Relaxed point defects in HfSiO4 (I41/amd)

Each is one defect in a periodic cell, named by the atoms that it adds and removes. Nearby atoms may have rearranged, and its site needn't be the most stable one. Unless it was free, the lattice is the bulk crystal's, which may come from another functional.

One Hf vacancy (Hf15O64Si16, net moment 2 μB), relaxed in r2SCAN:
95
Lattice="6.582 -6.582 5.9715 6.582 6.582 5.9715 -6.582 6.582 5.9715" pbc="T T T"
O -0.002 0.314 1.219
Si 0.008 1.62 2.213
O 1.227 1.615 3.301
O -1.191 1.654 3.323
Hf 3.287 1.662 3.718
O 3.255 -0.427 4.139
O 3.156 3.75 4.103
O 3.331 -2.869 4.181
O -3.421 3.681 4.19
O 0.157 3.765 4.727
Si 3.232 -1.635 5.206
Hf 0.029 1.669 5.192
Si -3.332 4.915 5.231
Si 3.266 4.933 5.217
O 2.101 1.643 5.641
O 4.533 1.624 5.607
O 2.047 -1.648 6.292
O 4.495 -1.583 6.3
O -4.524 4.912 6.339
O -2.086 4.898 6.277
O 4.501 4.858 6.279
O 2.083 4.962 6.332
Si 3.334 1.626 6.702
Hf 6.569 4.889 6.738
Hf 0.01 4.96 6.723
O 6.612 -3.833 7.059
O 0.009 0.462 7.129
O 6.607 2.466 7.095
O 0.03 2.889 7.109
O 0.012 7.029 7.176
O 6.986 -0.083 7.701
O 3.359 0.379 7.744
O 3.326 2.822 7.797
O -3.276 7.001 7.789
O 3.343 6.993 7.818
Si 0.051 1.683 8.201
Hf -3.292 4.926 8.196
Hf 3.288 4.909 8.226
Si 0.018 8.267 8.207
Hf 3.266 -1.68 8.254
Si 6.694 1.459 8.347
O 7.642 -1.032 8.626
O 5.381 4.843 8.608
O 7.796 4.837 8.637
O 1.216 4.947 8.649
O -1.217 4.973 8.616
O 5.143 -1.695 8.867
O 1.268 1.643 9.264
O 5.412 1.553 9.322
O -1.166 1.709 9.288
O -1.21 8.305 9.261
O 1.246 8.283 9.261
O 7.859 1.725 9.413
Si 6.432 -1.554 9.725
Hf 3.32 1.625 9.717
Hf 9.925 1.629 9.74
Si 6.578 4.914 9.71
Si -0.011 5.027 9.717
Hf 3.328 8.206 9.718
O 9.873 -0.42 10.137
O 3.308 3.703 10.121
O 3.323 6.125 10.118
O 3.193 -0.431 10.155
O -0.138 3.65 10.605
O 6.592 6.163 10.748
O -0.005 6.262 10.701
O 6.564 3.729 10.808
O -0.002 10.313 10.801
O 6.512 -0.401 10.87
Hf 0.036 8.232 11.091
Si 3.296 4.917 11.216
Hf 0.033 1.636 11.275
Hf 6.605 1.675 11.258
O 2.104 1.619 11.608
O 11.1 1.593 11.611
O 4.523 1.661 11.629
O 2.097 8.154 11.615
O 4.531 8.261 11.611
O 8.675 1.633 11.674
O 2.166 4.899 12.339
O 4.563 4.953 12.255
Si 3.303 1.644 12.694
Si 9.909 1.621 12.711
Hf 6.573 4.97 12.703
Si 3.313 8.232 12.69
O 6.598 2.89 13.107
O 3.304 2.848 13.777
O 9.915 2.856 13.76
O 3.365 7.041 13.791
O 3.293 9.447 13.768
Hf 3.27 4.953 14.092
O 5.334 4.943 14.61
O 7.758 4.953 14.609
Si 6.549 4.954 15.689
O 6.561 6.147 16.785
